Relaxed structures: FeAuSb4

In FeAuSb4, every Sb atom was replaced by As or Bi. Each began in the structure of FeAuSb4, and the atoms and the lattice relaxed within its symmetry.

FeAuSb4 (P2/m), relaxed in PBEsol (VASP):
{"group": "P2/m", "cell": {"a": 5.341, "b": 3.876, "c": 6.502, "beta": 90.08}, "sites": [["Au", "1h", 0.5, 0.5, 0.5], ["Fe", "1a", 0, 0, 0], ["Sb", "2m", 0.1884, 0, 0.3415], ["Sb", "2n", 0.2698, 0.5, 0.8814]]}

FeAuSb4 (P2/m), relaxed in BEEF-vdW (VASP):
{"group": "P2/m", "cell": {"a": 5.465, "b": 3.968, "c": 6.648, "beta": 90.06}, "sites": [["Au", "1h", 0.5, 0.5, 0.5], ["Fe", "1a", 0, 0, 0], ["Sb", "2m", 0.1851, 0, 0.341], ["Sb", "2n", 0.2688, 0.5, 0.8843]]}

FeAuAs4 (P2/m), unstable to distortion according to a learned potential, relaxed in BEEF-vdW (VASP):
{"group": "P2/m", "cell": {"a": 5.053, "b": 3.643, "c": 6.106, "beta": 90.0}, "sites": [["As", "2m", 0.1687, 0, 0.3501], ["As", "2n", 0.285, 0.5, 0.8948], ["Au", "1h", 0.5, 0.5, 0.5], ["Fe", "1a", 0, 0, 0]]}

FeAuBi4 (P2/m), spin-polarized, relaxed in BEEF-vdW (VASP):
{"group": "P2/m", "cell": {"a": 6.249, "b": 3.722, "c": 7.205, "beta": 90.32}, "sites": [["Au", "1h", 0.5, 0.5, 0.5], ["Bi", "2m", 0.1779, 0, 0.6584], ["Bi", "2n", 0.2869, 0.5, 0.1263], ["Fe", "1a", 0, 0, 0]]}

FeAuBi4 (P2/m), held on the lattice of FeAuSb4, relaxed in PBEsol (VASP):
{"group": "P2/m", "cell": {"a": 5.341, "b": 3.876, "c": 6.502, "beta": 90.08}, "sites": [["Au", "1h", 0.5, 0.5, 0.5], ["Bi", "2m", 0.1948, 0, 0.3399], ["Bi", "2n", 0.2691, 0.5, 0.8753], ["Fe", "1a", 0, 0, 0]]}

FeAuBi4 (P2/m), held on the lattice of FeAuSb4, relaxed in BEEF-vdW (VASP):
{"group": "P2/m", "cell": {"a": 5.465, "b": 3.968, "c": 6.649, "beta": 90.06}, "sites": [["Au", "1h", 0.5, 0.5, 0.5], ["Bi", "2m", 0.1934, 0, 0.3393], ["Bi", "2n", 0.268, 0.5, 0.8767], ["Fe", "1a", 0, 0, 0]]}
